Relaxed surfaces of InTlCl2 (P213)

Miller indices refer to the conventional cell with roughly a = 7.7 Å. A slab's termination, or an adsorbate's site, needn't be the most stable one. Unless it was free, the lattice is the bulk crystal's, which may come from another functional.

A (100) slab (16 Cl, 8 In and 8 Tl atoms), relaxed in r2SCAN with the first 12 atoms held:
32
Lattice="7.7179 0 0 0 7.7179 0 0 0 29.4026" pbc="T T F"
Cl 0.076 3.935 12.695
Cl 7.654 7.654 12.707
Cl 3.795 3.923 12.836
Cl 3.935 7.642 12.848
Tl 6.005 2.146 14.485
In 5.569 6.008 14.482
In 2.149 2.149 14.921
Tl 1.713 6.005 14.918
Cl 3.923 0.064 16.566
Cl 3.783 3.783 16.554
Cl 7.642 0.076 16.707
Cl 0.064 3.795 16.695
In 1.981 2.158 7.418
Tl 1.962 5.996 7.481
Cl 0.116 0.274 8.777
Cl 3.802 0.27 8.774
Cl 0.113 3.94 8.886
Cl 3.793 3.935 8.892
In 5.811 2.251 10.203
Tl 5.848 6.179 10.42
Tl 1.93 1.634 11.201
In 1.97 5.486 11.221
In 5.748 1.627 18.182
Tl 5.788 5.493 18.202
Tl 1.87 2.32 18.982
In 1.907 6.11 19.2
Cl 3.925 0.076 20.511
Cl 7.605 0.081 20.517
Cl 3.916 4.129 20.628
Cl 7.602 4.133 20.625
Tl 5.756 2.137 21.922
In 5.737 6.017 21.985

A (100) slab (16 Cl, 8 In and 8 Tl atoms), relaxed in r2SCAN with the first 12 atoms held:
32
Lattice="7.7179 0 0 0 7.7179 0 0 0 29.7072" pbc="T T F"
In 6.008 1.71 12.705
Tl 5.572 5.572 12.707
Tl 2.146 1.713 13.141
In 1.71 5.569 13.144
Cl 0.076 3.935 14.777
Cl 7.654 7.654 14.789
Cl 3.795 3.923 14.918
Cl 3.935 7.642 14.93
Tl 6.005 2.146 16.566
In 5.569 6.008 16.564
In 2.149 2.149 17.002
Tl 1.713 6.005 17
Cl 3.847 1.382 7.553
Cl 4.237 5.276 7.637
In 5.837 7.351 8.441
In 2.324 3.421 8.61
Tl 6.322 3.232 8.805
Tl 1.834 7.051 8.97
Cl 0.249 1.248 10.798
Cl 0.04 5.066 10.76
Cl 4.306 7.575 10.798
Cl 3.949 3.539 10.853
Cl 0.09 0.32 18.854
Cl 4.108 2.611 18.909
Cl 0.447 4.002 18.909
Cl 3.899 6.511 18.948
Tl 5.693 4.526 20.737
Tl 2.464 0.627 20.902
In 6.183 0.438 21.097
In 1.978 4.226 21.266
Cl 0.378 6.301 22.07
Cl 7.706 2.477 22.154

A (210) slab (24 Cl, 12 In and 12 Tl atoms), relaxed in r2SCAN with the first 20 atoms held:
48
Lattice="7.7179 0 0 0 17.2578 0 0 0 24.9273" pbc="T T F"
Cl 3.935 6.801 10.704
Cl 7.654 6.932 10.652
Cl 3.795 15.503 10.824
Cl 0.076 15.634 10.772
Tl 5.572 0.96 11.31
In 6.008 9.59 11.306
In 1.71 0.569 11.503
Tl 2.146 9.201 11.504
Cl 0.064 11.994 12.435
Cl 3.783 12.115 12.361
Cl 3.923 3.538 12.492
Cl 7.642 3.417 12.566
Tl 6.005 6.331 13.423
In 5.569 14.964 13.425
In 2.149 5.942 13.621
Tl 1.713 14.572 13.617
Cl 7.654 0.029 14.103
Cl 0.076 8.731 14.224
Cl 3.935 17.155 14.155
Cl 3.795 8.6 14.276
In 5.652 1.326 6.965
Cl 6.634 6.029 7.344
Cl 6.118 15.883 7.468
Tl 4.431 8.205 7.782
In 0.928 7.619 8.126
Tl 1.286 16.419 8.105
Cl 7.129 9.811 8.697
Cl 3.72 1.647 8.95
Cl 7.678 1.687 8.989
Cl 3.628 10.611 9.234
Tl 5.825 13.71 9.523
In 5.886 4.715 9.827
Tl 2.009 4.032 10.219
In 2.08 12.829 10.261
In 5.939 2.703 14.666
Tl 5.868 11.5 14.708
In 2.027 10.817 15.1
Tl 1.966 1.822 15.404
Cl 7.487 4.921 15.694
Cl 3.819 13.845 15.938
Cl 7.579 13.885 15.978
Cl 3.271 5.721 16.231
In 4.787 7.914 16.801
Tl 5.145 16.371 16.822
Tl 0.572 7.327 17.145
Cl 2.259 16.907 17.459
Cl 2.775 9.503 17.583
In 1.793 14.206 17.962

A (201) slab (24 Cl, 12 In and 12 Tl atoms), relaxed in r2SCAN with the first 18 atoms held:
48
Lattice="7.7179 0 0 0 17.2578 0 0 0 24.5584" pbc="T T F"
In 5.569 1.157 10.455
In 1.71 9.197 10.652
Tl 1.713 0.96 10.844
Cl 3.783 15.498 11.314
Cl 0.076 7.006 11.382
Cl 0.064 15.446 11.445
Cl 3.795 6.932 11.503
In 6.008 12.845 11.985
Tl 6.005 4.605 12.182
Tl 2.146 12.653 12.376
In 2.149 4.413 12.574
Cl 3.923 1.812 13.113
Cl 7.654 10.326 13.056
Cl 7.642 1.76 13.245
Cl 3.935 10.252 13.176
Tl 5.572 16.298 13.714
In 5.569 8.06 13.907
In 1.71 16.101 14.103
In 1.833 2.028 7.392
Tl 1.937 10.9 7.618
Cl 3.831 8.447 8.019
Cl 0.109 0.024 8.102
Cl 7.684 8.509 8.131
Cl 3.72 0.077 8.192
In 5.771 6.528 8.583
In 1.976 14.946 9.048
Tl 5.832 15 8.969
Tl 1.943 5.732 9.079
Cl 3.88 12.242 9.505
Cl 0.048 3.388 9.715
Cl 7.692 12.17 9.688
Cl 3.83 3.395 9.884
Tl 5.565 9.821 10.191
Tl 1.706 7.436 14.368
Cl 7.689 13.863 14.675
Cl 3.907 13.87 14.843
Cl 3.833 5.088 14.87
Cl 0.021 5.016 15.053
In 5.835 2.311 15.51
Tl 5.802 11.525 15.48
Tl 1.973 2.258 15.589
In 1.912 10.73 15.975
Cl 3.825 8.748 16.427
Cl 7.579 17.181 16.367
Cl 7.69 8.811 16.539
Cl 3.968 17.234 16.456
Tl 5.796 6.358 16.94
In 5.692 15.23 17.167
